Relaxed surfaces of Sn3Sb4 (R-3m)

Miller indices refer to the conventional cell with roughly a = 4.4 Å, c = 76.6 Å. A slab's termination, or an adsorbate's site, needn't be the most stable one. Unless it was free, the lattice is the bulk crystal's, which may come from another functional.

A (0001) slab with H added as an adsorbate (HSb24Sn18), relaxed in RPBE with the first 36 atoms held:
43
Lattice="0 7.7277 0 -6.6924 3.8639 0 0 0 37.8284" pbc="T T F"
Sb 0 0 5.871
Sb -2.231 3.864 5.871
Sb -4.462 7.728 5.871
Sb -2.231 1.288 7.382
Sb -4.462 5.152 7.382
Sb 0 5.152 7.382
Sn -4.462 2.576 9.69
Sn 0 2.576 9.69
Sn -2.231 6.44 9.69
Sb 0 0 11.256
Sb -2.231 3.864 11.256
Sb -4.462 7.728 11.256
Sn -2.231 1.288 13.11
Sn -4.462 5.152 13.11
Sn 0 5.152 13.11
Sb -4.462 2.576 15.008
Sb 0 2.576 15.008
Sb -2.231 6.44 15.008
Sn 0 0 16.575
Sn -2.231 3.864 16.575
Sn -4.462 7.728 16.575
Sn -2.231 1.288 18.753
Sn -4.462 5.152 18.753
Sn 0 5.152 18.753
Sb -4.462 2.576 20.32
Sb 0 2.576 20.32
Sb -2.231 6.44 20.32
Sn 0 0 22.218
Sn -2.231 3.864 22.218
Sn -4.462 7.728 22.218
Sb -2.231 1.288 24.073
Sb -4.462 5.152 24.073
Sb 0 5.152 24.073
Sn -4.462 2.576 25.639
Sn 0 2.576 25.639
Sn -2.231 6.44 25.639
Sb -4.766 7.552 27.798
Sb -2.316 3.833 27.965
Sb -0.07 7.67 27.965
Sb -4.558 5.11 29.416
Sb -0.085 5.089 29.416
Sb -1.983 1.431 29.678
H -0.635 2.209 30.508

A (0001) slab with H added as an adsorbate (HSb24Sn18), relaxed in RPBE with the first 36 atoms held:
43
Lattice="0 7.7277 0 -6.6924 3.8639 0 0 0 37.8284" pbc="T T F"
Sb 0 0 5.871
Sb -2.231 3.864 5.871
Sb -4.462 7.728 5.871
Sb -2.231 1.288 7.382
Sb -4.462 5.152 7.382
Sb 0 5.152 7.382
Sn -4.462 2.576 9.69
Sn 0 2.576 9.69
Sn -2.231 6.44 9.69
Sb 0 0 11.256
Sb -2.231 3.864 11.256
Sb -4.462 7.728 11.256
Sn -2.231 1.288 13.11
Sn -4.462 5.152 13.11
Sn 0 5.152 13.11
Sb -4.462 2.576 15.008
Sb 0 2.576 15.008
Sb -2.231 6.44 15.008
Sn 0 0 16.575
Sn -2.231 3.864 16.575
Sn -4.462 7.728 16.575
Sn -2.231 1.288 18.753
Sn -4.462 5.152 18.753
Sn 0 5.152 18.753
Sb -4.462 2.576 20.32
Sb 0 2.576 20.32
Sb -2.231 6.44 20.32
Sn 0 0 22.218
Sn -2.231 3.864 22.218
Sn -4.462 7.728 22.218
Sb -2.231 1.288 24.073
Sb -4.462 5.152 24.073
Sb 0 5.152 24.073
Sn -4.462 2.576 25.639
Sn 0 2.576 25.639
Sn -2.231 6.44 25.639
Sb 0 7.571 27.778
Sb -2.214 3.786 27.939
Sb -4.479 7.65 27.939
Sb 0 5.092 29.361
Sb -1.896 1.317 29.487
Sb -4.796 5.181 29.487
H 0 1.883 30.065
